Relaxed structures from a DFT study of Ir on Rh's site at the 1/2⟨110⟩ edge dislocation in Rh (Fm-3m)

They can include metastable forms and reference structures, such as a clean host or a free molecule. Learned potentials proposed many of the starting structures, and made any amorphous part.

The defect in the dipole's cell (IrRh743), relaxed in PBEsol with the first 504 atoms held:
744
Lattice="41.6992 0 0 0.0692 26.1953 2.3156 0 0 9.2623" pbc="T T T"
Rh 36.153 1.019 0.745
Rh 14 1.176 0.719
Rh 38.925 1.153 0.724
Rh 0.006 1.285 0.7
Rh 11.214 1.309 0.691
Rh 2.791 1.379 0.671
Rh 5.601 1.407 0.656
Rh 8.422 1.389 0.664
Rh 22.491 7.32 0.716
Rh 25.157 7.276 0.715
Rh 27.825 7.275 0.715
Rh 30.493 7.317 0.715
Rh 19.832 7.403 0.717
Rh 33.156 7.396 0.716
Rh 17.188 7.516 0.725
Rh 35.806 7.503 0.72
Rh 38.43 7.634 0.739
Rh 27.861 0.737 0.801
Rh 30.628 0.792 0.788
Rh 33.389 0.894 0.767
Rh 14.578 7.658 0.751
Rh 12.017 7.824 0.811
Rh 41.007 7.792 0.788
Rh 1.848 7.905 0.868
Rh 4.384 7.889 0.949
Rh 9.481 7.899 0.9
Rh 6.939 7.875 0.963
Rh 7.033 3.547 1.344
Rh 12.718 3.399 1.441
Rh 1.308 3.503 1.411
Rh 9.903 3.521 1.391
Rh 4.162 3.551 1.354
Rh 23.738 2.932 1.529
Rh 26.478 2.904 1.532
Rh 29.216 2.93 1.529
Rh 20.998 3.008 1.517
Rh 31.953 3.004 1.519
Rh 18.252 3.119 1.499
Rh 34.696 3.109 1.502
Rh 37.447 3.234 1.481
Rh 15.493 3.253 1.474
Rh 40.213 3.371 1.452
Rh 29.138 9.481 1.477
Rh 31.776 9.541 1.483
Rh 34.407 9.638 1.492
Rh 37.022 9.764 1.509
Rh 13.395 9.936 1.548
Rh 39.62 9.91 1.537
Rh 34.248 16.243 1.51
Rh 36.844 16.389 1.54
Rh 0.509 10.043 1.577
Rh 3.093 10.103 1.615
Rh 5.663 10.103 1.632
Rh 8.229 10.099 1.623
Rh 10.809 10.058 1.59
Rh 39.457 16.518 1.558
Rh 0.388 16.619 1.567
Rh 3.026 16.684 1.574
Rh 5.665 16.708 1.577
Rh 8.304 16.691 1.575
Rh 5.607 5.671 1.94
Rh 2.731 5.662 2.002
Rh 8.459 5.662 1.965
Rh 11.401 5.601 2.108
Rh 16.992 5.339 2.244
Rh 35.967 5.327 2.25
Rh 14.24 5.472 2.208
Rh 38.702 5.452 2.223
Rh 41.498 5.583 2.156
Rh 30.432 11.698 2.241
Rh 7.062 25.436 2.25
Rh 22.426 5.138 2.272
Rh 25.132 5.09 2.277
Rh 27.836 5.09 2.277
Rh 30.541 5.136 2.273
Rh 19.714 5.225 2.262
Rh 33.25 5.219 2.264
Rh 33.052 11.78 2.257
Rh 35.662 11.901 2.276
Rh 38.263 12.043 2.299
Rh 12.157 12.201 2.336
Rh 40.862 12.181 2.328
Rh 32.866 18.359 2.256
Rh 35.438 18.519 2.309
Rh 38.056 18.652 2.33
Rh 1.667 18.846 2.336
Rh 40.704 18.763 2.335
Rh 4.334 18.893 2.336
Rh 7.002 18.897 2.336
Rh 9.669 18.858 2.336
Rh 34.92 25 2.33
Rh 37.693 25.135 2.309
Rh 12.598 25.284 2.283
Rh 40.458 25.262 2.287
Rh 1.52 25.368 2.266
Rh 4.286 25.429 2.251
Rh 9.834 25.385 2.261
Rh 1.765 12.274 2.36
Rh 4.365 12.309 2.383
Rh 6.959 12.308 2.386
Rh 9.555 12.281 2.368
Rh 32.139 24.871 2.355
Rh 15.391 1.105 3.046
Rh 37.538 1.086 3.05
Rh 12.607 1.247 3.021
Rh 40.314 1.221 3.028
Rh 1.398 1.339 3
Rh 4.191 1.401 2.976
Rh 7.014 1.404 2.972
Rh 9.82 1.358 2.991
Rh 23.824 7.293 3.031
Rh 26.491 7.27 3.03
Rh 29.16 7.291 3.031
Rh 21.16 7.357 3.032
Rh 31.826 7.352 3.031
Rh 34.484 7.447 3.033
Rh 18.507 7.456 3.035
Rh 15.878 7.583 3.05
Rh 37.122 7.566 3.042
Rh 31.704 13.924 3.019
Rh 34.305 14.039 3.05
Rh 29.246 0.758 3.112
Rh 32.009 0.839 3.093
Rh 34.77 0.955 3.071
Rh 13.291 7.742 3.093
Rh 39.725 7.71 3.074
Rh 0.58 7.864 3.14
Rh 36.904 14.182 3.078
Rh 39.507 14.319 3.099
Rh 0.423 14.427 3.116
Rh 10.9 14.44 3.12
Rh 3.044 14.491 3.131
Rh 5.663 14.512 3.139
Rh 8.281 14.496 3.134
Rh 36.52 20.767 3.131
Rh 39.245 20.887 3.111
Rh 0.26 20.987 3.099
Rh 2.967 21.057 3.092
Rh 5.671 21.086 3.089
Rh 8.376 21.067 3.091
Rh 3.115 7.908 3.229
Rh 10.748 7.88 3.169
Rh 33.753 20.635 3.176
Rh 5.66 7.875 3.282
Rh 8.213 7.888 3.255
Rh 2.727 3.541 3.696
Rh 5.598 3.55 3.658
Rh 8.47 3.543 3.677
Rh 11.318 3.47 3.736
Rh 25.108 2.911 3.847
Rh 27.847 2.91 3.847
Rh 22.369 2.965 3.84
Rh 30.584 2.962 3.841
Rh 19.627 3.06 3.824
Rh 33.324 3.054 3.827
Rh 16.875 3.184 3.803
Rh 36.07 3.17 3.808
Rh 14.108 3.325 3.774
Rh 38.828 3.302 3.783
Rh 41.604 3.441 3.75
Rh 27.818 9.467 3.79
Rh 30.457 9.506 3.795
Rh 33.093 9.586 3.803
Rh 35.717 9.698 3.815
Rh 38.323 9.835 3.837
Rh 14.689 9.859 3.846
Rh 32.954 16.171 3.806
Rh 35.545 16.317 3.842
Rh 1.567 23.199 3.843
Rh 9.782 23.215 3.841
Rh 4.304 23.256 3.836
Rh 7.043 23.263 3.835
Rh 12.102 10.006 3.884
Rh 40.914 9.983 3.872
Rh 1.802 10.084 3.913
Rh 4.38 10.106 3.942
Rh 6.945 10.101 3.946
Rh 9.517 10.087 3.924
Rh 38.149 16.457 3.866
Rh 40.77 16.573 3.879
Rh 1.706 16.656 3.886
Rh 4.346 16.701 3.892
Rh 6.985 16.704 3.892
Rh 9.623 16.667 3.887
Rh 32.239 22.713 3.938
Rh 35.018 22.852 3.903
Rh 37.778 22.985 3.877
Rh 40.526 23.104 3.858
Rh 9.921 5.642 4.338
Rh 4.181 5.672 4.271
Rh 7.027 5.668 4.258
Rh 1.252 5.631 4.398
Rh 15.623 5.404 4.545
Rh 12.839 5.542 4.488
Rh 40.089 5.519 4.515
Rh 23.779 5.109 4.591
Rh 26.484 5.084 4.593
Rh 29.188 5.107 4.591
Rh 21.071 5.178 4.583
Rh 31.895 5.173 4.585
Rh 18.355 5.279 4.57
Rh 34.607 5.27 4.573
Rh 37.33 5.388 4.554
Rh 31.743 11.733 4.564
Rh 34.359 11.836 4.581
Rh 36.964 11.971 4.602
Rh 39.562 12.115 4.629
Rh 34.145 18.441 4.602
Rh 36.742 18.589 4.638
Rh 39.378 18.711 4.65
Rh 36.308 25.068 4.635
Rh 39.076 25.2 4.614
Rh 0.14 25.319 4.592
Rh 11.216 25.34 4.587
Rh 2.901 25.405 4.573
Rh 5.673 25.44 4.565
Rh 8.449 25.417 4.569
Rh 0.464 12.235 4.659
Rh 10.856 12.248 4.668
Rh 3.066 12.298 4.689
Rh 5.662 12.311 4.703
Rh 8.256 12.3 4.695
Rh 0.334 18.808 4.651
Rh 3 18.874 4.652
Rh 5.669 18.9 4.652
Rh 8.336 18.883 4.652
Rh 30.748 24.82 4.686
Rh 33.53 24.933 4.658
Rh 0.006 1.285 5.331
Rh 11.214 1.309 5.322
Rh 2.791 1.379 5.302
Rh 5.601 1.407 5.287
Rh 8.422 1.389 5.295
Rh 22.491 7.32 5.347
Rh 25.157 7.276 5.346
Rh 27.825 7.275 5.346
Rh 30.493 7.317 5.347
Rh 19.832 7.403 5.348
Rh 33.156 7.396 5.347
Rh 27.861 0.737 5.432
Rh 30.628 0.792 5.419
Rh 33.389 0.894 5.398
Rh 36.153 1.019 5.376
Rh 14 1.176 5.35
Rh 38.925 1.153 5.355
Rh 17.188 7.516 5.356
Rh 35.806 7.503 5.351
Rh 38.43 7.634 5.37
Rh 14.578 7.658 5.382
Rh 12.017 7.824 5.443
Rh 41.007 7.792 5.419
Rh 33.005 13.975 5.351
Rh 35.604 14.11 5.38
Rh 38.204 14.253 5.405
Rh 40.813 14.378 5.423
Rh 1.733 14.465 5.44
Rh 9.59 14.474 5.443
Rh 37.885 20.829 5.435
Rh 40.603 20.94 5.42
Rh 1.614 21.026 5.41
Rh 9.729 21.04 5.409
Rh 4.32 21.077 5.406
Rh 7.023 21.083 5.405
Rh 1.848 7.905 5.5
Rh 9.481 7.899 5.531
Rh 4.354 14.506 5.452
Rh 6.972 14.509 5.454
Rh 32.336 20.574 5.542
Rh 35.145 20.702 5.464
Rh 4.384 7.889 5.58
Rh 6.939 7.875 5.594
Rh 1.308 3.503 6.042
Rh 7.033 3.547 5.975
Rh 9.903 3.521 6.022
Rh 4.162 3.551 5.985
Rh 20.998 3.008 6.148
Rh 18.252 3.119 6.13
Rh 34.696 3.109 6.133
Rh 37.447 3.234 6.112
Rh 15.493 3.252 6.105
Rh 12.718 3.399 6.072
Rh 40.213 3.371 6.083
Rh 29.138 9.481 6.108
Rh 31.776 9.541 6.114
Rh 34.407 9.638 6.123
Rh 37.022 9.764 6.14
Rh 34.248 16.243 6.141
Rh 5.673 23.266 6.15
Rh 23.738 2.932 6.16
Rh 26.478 2.904 6.163
Rh 29.216 2.93 6.161
Rh 31.953 3.004 6.15
Rh 13.395 9.936 6.179
Rh 39.62 9.91 6.169
Rh 0.509 10.043 6.208
Rh 3.093 10.103 6.246
Rh 10.809 10.058 6.221
Rh 36.844 16.389 6.171
Rh 39.457 16.518 6.189
Rh 0.388 16.619 6.198
Rh 3.026 16.684 6.205
Rh 5.665 16.708 6.208
Rh 8.304 16.691 6.206
Rh 33.633 22.782 6.235
Rh 36.4 22.92 6.205
Rh 39.153 23.047 6.183
Rh 0.198 23.155 6.166
Rh 2.935 23.233 6.154
Rh 8.413 23.245 6.153
Rh 11.152 23.174 6.163
Rh 5.663 10.103 6.263
Rh 8.229 10.099 6.254
Rh 2.731 5.662 6.633
Rh 5.607 5.671 6.571
Rh 8.459 5.662 6.597
Rh 11.401 5.601 6.739
Rh 14.24 5.472 6.839
Rh 41.498 5.583 6.787
Rh 22.426 5.138 6.903
Rh 25.132 5.09 6.908
Rh 27.836 5.09 6.908
Rh 30.541 5.136 6.904
Rh 19.714 5.225 6.893
Rh 33.25 5.219 6.895
Rh 16.992 5.339 6.875
Rh 35.967 5.327 6.881
Rh 38.702 5.452 6.854
Rh 30.432 11.698 6.872
Rh 33.052 11.78 6.888
Rh 35.662 11.901 6.907
Rh 38.263 12.043 6.93
Rh 32.866 18.359 6.887
Rh 35.438 18.519 6.94
Rh 37.693 25.135 6.94
Rh 12.598 25.284 6.914
Rh 40.458 25.262 6.919
Rh 1.52 25.368 6.897
Rh 4.286 25.429 6.883
Rh 7.062 25.436 6.881
Rh 9.834 25.385 6.892
Rh 12.157 12.201 6.967
Rh 40.862 12.181 6.959
Rh 1.765 12.274 6.991
Rh 4.365 12.309 7.014
Rh 6.959 12.308 7.017
Rh 9.555 12.281 6.999
Rh 38.056 18.652 6.961
Rh 1.667 18.846 6.967
Rh 40.704 18.763 6.967
Rh 4.334 18.893 6.967
Rh 7.002 18.897 6.967
Rh 9.669 18.858 6.967
Rh 32.139 24.871 6.986
Rh 34.92 25 6.961
Rh 1.398 1.339 7.631
Rh 4.191 1.401 7.607
Rh 7.014 1.404 7.603
Rh 9.82 1.358 7.622
Rh 31.704 13.924 7.65
Rh 29.246 0.758 7.742
Rh 32.009 0.839 7.724
Rh 34.77 0.955 7.702
Rh 15.391 1.105 7.677
Rh 37.538 1.086 7.681
Rh 12.607 1.247 7.652
Rh 40.314 1.221 7.659
Rh 23.824 7.293 7.662
Rh 26.491 7.27 7.661
Rh 29.16 7.291 7.662
Rh 21.16 7.357 7.663
Rh 31.826 7.352 7.662
Rh 34.484 7.447 7.663
Rh 18.507 7.456 7.666
Rh 15.878 7.583 7.681
Rh 37.122 7.566 7.673
Rh 13.291 7.742 7.723
Rh 39.725 7.71 7.705
Rh 34.305 14.039 7.682
Rh 36.904 14.182 7.709
Rh 39.507 14.319 7.73
Rh 0.423 14.427 7.747
Rh 39.245 20.887 7.742
Rh 0.26 20.987 7.73
Rh 2.967 21.057 7.723
Rh 5.671 21.086 7.721
Rh 8.376 21.067 7.722
Rh 0.58 7.864 7.771
Rh 10.748 7.88 7.8
Rh 10.9 14.44 7.751
Rh 3.044 14.491 7.762
Rh 5.663 14.512 7.77
Rh 8.281 14.496 7.765
Rh 33.753 20.635 7.808
Rh 36.52 20.767 7.763
Rh 3.115 7.909 7.86
Rh 5.66 7.875 7.913
Rh 8.213 7.888 7.885
Rh 2.727 3.541 8.327
Rh 5.598 3.55 8.288
Rh 8.47 3.543 8.308
Rh 16.874 3.183 8.434
Rh 36.07 3.17 8.439
Rh 14.108 3.325 8.405
Rh 38.828 3.302 8.414
Rh 41.604 3.441 8.381
Rh 11.318 3.469 8.366
Rh 27.818 9.467 8.421
Rh 30.457 9.506 8.426
Rh 33.093 9.586 8.434
Rh 35.717 9.698 8.446
Rh 32.954 16.171 8.437
Rh 25.108 2.911 8.478
Rh 27.847 2.91 8.478
Rh 22.369 2.965 8.471
Rh 30.584 2.962 8.472
Rh 19.627 3.06 8.455
Rh 33.324 3.054 8.457
Rh 38.323 9.835 8.468
Rh 14.689 9.859 8.477
Rh 12.102 10.006 8.515
Rh 40.914 9.983 8.503
Rh 1.802 10.084 8.544
Rh 35.545 16.317 8.473
Rh 38.149 16.457 8.497
Rh 40.77 16.573 8.51
Rh 1.706 16.656 8.517
Rh 4.346 16.701 8.523
Rh 6.985 16.704 8.523
Rh 9.623 16.667 8.518
Rh 35.018 22.852 8.534
Rh 37.778 22.985 8.508
Rh 40.526 23.104 8.489
Rh 1.567 23.199 8.474
Rh 9.782 23.215 8.472
Rh 4.304 23.256 8.467
Rh 7.043 23.263 8.466
Rh 4.38 10.106 8.573
Rh 6.945 10.101 8.577
Rh 9.517 10.087 8.555
Rh 32.239 22.713 8.569
Rh 4.181 5.672 8.902
Rh 7.027 5.668 8.889
Rh 1.251 5.631 9.029
Rh 9.921 5.642 8.969
Rh 12.839 5.542 9.119
Rh 40.089 5.519 9.145
Rh 23.779 5.109 9.221
Rh 26.484 5.084 9.224
Rh 29.188 5.107 9.222
Rh 21.071 5.178 9.214
Rh 31.895 5.173 9.216
Rh 18.355 5.279 9.201
Rh 34.607 5.27 9.204
Rh 15.623 5.404 9.176
Rh 37.33 5.388 9.185
Rh 31.743 11.733 9.195
Rh 34.359 11.836 9.212
Rh 36.964 11.971 9.233
Rh 34.145 18.441 9.233
Rh 39.076 25.2 9.245
Rh 0.14 25.319 9.223
Rh 11.216 25.34 9.218
Rh 2.901 25.405 9.204
Rh 5.673 25.44 9.196
Rh 8.449 25.417 9.2
Rh 39.562 12.115 9.259
Rh 0.464 12.235 9.29
Rh 10.856 12.248 9.299
Rh 3.066 12.298 9.32
Rh 5.662 12.311 9.334
Rh 8.256 12.3 9.326
Rh 36.742 18.589 9.269
Rh 39.378 18.711 9.28
Rh 0.334 18.808 9.282
Rh 3 18.874 9.282
Rh 5.669 18.9 9.283
Rh 8.336 18.883 9.282
Rh 30.748 24.82 9.317
Rh 33.53 24.933 9.288
Rh 36.308 25.068 9.266
Rh 33.005 13.975 9.982
Rh 35.604 14.11 10.011
Rh 38.204 14.253 10.035
Rh 1.614 21.026 10.041
Rh 9.729 21.04 10.04
Rh 4.32 21.078 10.036
Rh 7.023 21.083 10.036
Rh 40.813 14.378 10.054
Rh 1.733 14.465 10.071
Rh 4.354 14.506 10.083
Rh 6.972 14.509 10.085
Rh 9.59 14.474 10.074
Rh 35.145 20.702 10.095
Rh 37.885 20.829 10.066
Rh 40.603 20.94 10.051
Rh 32.336 20.574 10.173
Rh 36.4 22.92 10.836
Rh 39.153 23.047 10.813
Rh 0.198 23.155 10.796
Rh 2.935 23.233 10.785
Rh 8.413 23.245 10.784
Rh 11.152 23.174 10.794
Rh 5.673 23.266 10.781
Rh 33.633 22.782 10.866
Rh 16.78 1.034 0.742
Rh 25.084 0.738 0.8
Rh 22.314 0.795 0.788
Rh 19.549 0.902 0.764
Rh 23.948 16.069 1.434
Rh 26.513 16.067 1.42
Rh 29.08 16.065 1.433
Rh 21.224 9.547 1.485
Rh 23.86 9.484 1.477
Rh 26.499 9.462 1.474
Rh 18.597 9.649 1.496
Rh 15.987 9.783 1.516
Rh 21.364 16.126 1.465
Rh 31.662 16.115 1.47
Rh 18.773 16.25 1.509
Rh 16.181 16.406 1.537
Rh 13.569 16.535 1.556
Rh 10.94 16.633 1.567
Rh 25.241 18.29 2.095
Rh 27.793 18.285 2.097
Rh 22.576 11.703 2.242
Rh 25.195 11.663 2.229
Rh 27.812 11.661 2.229
Rh 22.701 18.274 2.163
Rh 30.33 18.261 2.172
Rh 20.162 18.366 2.245
Rh 19.959 11.789 2.258
Rh 17.351 11.916 2.278
Rh 14.754 12.065 2.304
Rh 17.592 18.532 2.302
Rh 14.975 18.67 2.326
Rh 12.329 18.78 2.333
Rh 18.144 25.014 2.329
Rh 15.366 25.154 2.305
Rh 23.721 24.787 2.383
Rh 26.54 24.764 2.396
Rh 29.353 24.784 2.383
Rh 20.931 24.876 2.354
Rh 21.313 13.931 3.019
Rh 23.914 13.873 2.99
Rh 26.508 13.858 2.979
Rh 29.103 13.868 2.99
Rh 18.714 14.05 3.05
Rh 26.473 0.73 3.118
Rh 20.932 0.844 3.092
Rh 23.698 0.76 3.111
Rh 18.166 0.966 3.069
Rh 16.117 14.2 3.078
Rh 13.515 14.338 3.101
Rh 16.525 20.784 3.131
Rh 13.797 20.906 3.109
Rh 11.083 21.004 3.097
Rh 19.3 20.645 3.179
Rh 22.202 20.539 3.324
Rh 30.872 20.53 3.306
Rh 25.111 20.501 3.422
Rh 27.956 20.498 3.417
Rh 25.229 16.068 3.739
Rh 27.794 16.064 3.739
Rh 22.541 9.51 3.796
Rh 25.179 9.468 3.79
Rh 19.908 9.594 3.805
Rh 17.29 9.712 3.819
Rh 22.655 16.088 3.762
Rh 30.369 16.08 3.765
Rh 20.07 16.181 3.802
Rh 17.481 16.332 3.839
Rh 14.877 16.474 3.864
Rh 12.256 16.589 3.878
Rh 20.822 22.718 3.937
Rh 18.037 22.864 3.901
Rh 15.273 23.004 3.875
Rh 12.523 23.124 3.855
Rh 23.664 22.63 3.998
Rh 26.538 22.621 4.026
Rh 29.409 22.625 3.994
Rh 23.967 18.275 4.438
Rh 26.516 18.295 4.401
Rh 29.063 18.265 4.445
Rh 26.504 11.658 4.543
Rh 29.122 11.674 4.55
Rh 21.431 18.302 4.524
Rh 31.597 18.293 4.532
Rh 21.267 11.738 4.566
Rh 23.885 11.678 4.55
Rh 18.653 11.848 4.583
Rh 16.052 11.989 4.606
Rh 13.456 12.138 4.635
Rh 18.881 18.451 4.596
Rh 16.289 18.605 4.633
Rh 13.655 18.728 4.646
Rh 11 18.823 4.65
Rh 16.754 25.084 4.632
Rh 13.981 25.222 4.61
Rh 22.324 24.824 4.685
Rh 25.126 24.769 4.708
Rh 27.951 24.767 4.707
Rh 19.537 24.942 4.656
Rh 22.613 13.895 5.318
Rh 25.212 13.862 5.297
Rh 27.804 13.859 5.298
Rh 30.403 13.889 5.319
Rh 20.012 13.983 5.35
Rh 25.084 0.738 5.432
Rh 22.314 0.795 5.418
Rh 19.549 0.901 5.396
Rh 16.779 1.034 5.373
Rh 17.416 14.124 5.381
Rh 14.817 14.272 5.406
Rh 12.208 14.394 5.426
Rh 15.158 20.847 5.433
Rh 12.439 20.958 5.418
Rh 20.72 20.583 5.548
Rh 17.902 20.716 5.464
Rh 23.669 20.509 5.707
Rh 26.532 20.5 5.743
Rh 29.397 20.504 5.696
Rh 21.224 9.547 6.116
Rh 23.86 9.483 6.108
Rh 26.499 9.462 6.105
Rh 18.597 9.649 6.127
Rh 15.987 9.783 6.147
Rh 21.362 16.12 6.093
Rh 23.944 16.071 6.062
Rh 26.512 16.067 6.051
Rh 29.08 16.065 6.064
Rh 31.662 16.115 6.1
Rh 18.775 16.253 6.137
Rh 16.181 16.406 6.168
Rh 13.569 16.535 6.187
Rh 10.94 16.633 6.198
Rh 19.425 22.792 6.234
Rh 16.653 22.936 6.203
Rh 13.896 23.067 6.18
Rh 25.099 22.622 6.334
Rh 27.973 22.619 6.332
Rh 22.231 22.659 6.28
Rh 30.833 22.655 6.278
Rh 25.238 18.29 6.726
Rh 27.792 18.285 6.729
Rh 22.696 18.268 6.801
Rh 30.33 18.261 6.803
Rh 22.576 11.703 6.873
Rh 25.196 11.661 6.86
Rh 27.813 11.661 6.86
Rh 19.958 11.789 6.889
Rh 17.35 11.913 6.909
Rh 14.754 12.065 6.936
Rh 20.159 18.37 6.88
Rh 17.589 18.532 6.934
Rh 15.366 25.154 6.936
Rh 14.974 18.67 6.958
Rh 12.329 18.78 6.964
Rh 23.721 24.786 7.015
Rh 26.539 24.763 7.026
Rh 29.353 24.784 7.014
Rh 20.931 24.876 6.986
Rh 18.144 25.013 6.959
Rh 21.313 13.932 7.649
Rh 23.915 13.87 7.62
Rh 26.508 13.858 7.61
Rh 29.103 13.868 7.622
Rh 26.473 0.73 7.749
Rh 20.932 0.843 7.723
Rh 23.697 0.76 7.742
Rh 18.166 0.966 7.7
Rh 18.713 14.049 7.68
Rh 16.117 14.2 7.709
Rh 13.514 14.338 7.732
Rh 13.797 20.906 7.74
Rh 11.083 21.004 7.728
Rh 19.288 20.653 7.805
Rh 16.523 20.784 7.761
Rh 30.873 20.53 7.937
Rh 22.197 20.529 7.957
Rh 27.955 20.498 8.049
Rh 25.114 20.503 8.051
Rh 22.541 9.51 8.427
Rh 25.179 9.468 8.422
Rh 19.909 9.594 8.436
Rh 22.656 16.087 8.395
Rh 25.23 16.067 8.369
Rh 27.795 16.064 8.37
Rh 30.37 16.079 8.396
Rh 20.07 16.187 8.433
Rh 17.29 9.712 8.451
Rh 17.479 16.33 8.47
Rh 14.877 16.474 8.495
Rh 12.256 16.588 8.509
Rh 18.036 22.866 8.534
Rh 15.272 23.004 8.506
Rh 12.523 23.124 8.486
Rh 23.661 22.629 8.628
Rh 29.409 22.625 8.625
Rh 20.822 22.718 8.569
Rh 26.538 22.622 8.656
Rh 26.519 18.295 9.032
Rh 23.969 18.278 9.071
Rh 29.065 18.265 9.076
Rh 21.267 11.74 9.196
Rh 23.886 11.678 9.181
Rh 26.504 11.657 9.174
Rh 29.122 11.674 9.181
Rh 18.654 11.849 9.214
Rh 16.052 11.989 9.237
Ir 21.428 18.294 9.156
Rh 31.597 18.293 9.163
Rh 18.88 18.455 9.226
Rh 13.981 25.222 9.241
Rh 13.456 12.138 9.266
Rh 16.285 18.604 9.265
Rh 13.653 18.728 9.278
Rh 11.001 18.823 9.281
Rh 22.324 24.822 9.317
Rh 25.127 24.769 9.339
Rh 27.951 24.767 9.338
Rh 19.537 24.941 9.287
Rh 16.754 25.085 9.263
Rh 22.614 13.895 9.949
Rh 25.212 13.862 9.928
Rh 27.805 13.859 9.929
Rh 30.403 13.889 9.95
Rh 20.013 13.984 9.981
Rh 17.416 14.124 10.011
Rh 14.817 14.272 10.037
Rh 12.439 20.958 10.049
Rh 12.208 14.394 10.057
Rh 17.899 20.718 10.097
Rh 15.158 20.847 10.065
Rh 20.727 20.577 10.181
Rh 23.683 20.518 10.34
Rh 29.399 20.504 10.327
Rh 26.532 20.5 10.375
Rh 16.653 22.937 10.834
Rh 13.896 23.067 10.811
Rh 22.231 22.658 10.912
Rh 30.833 22.655 10.91
Rh 19.423 22.792 10.864
Rh 25.104 22.626 10.966
Rh 27.973 22.619 10.963
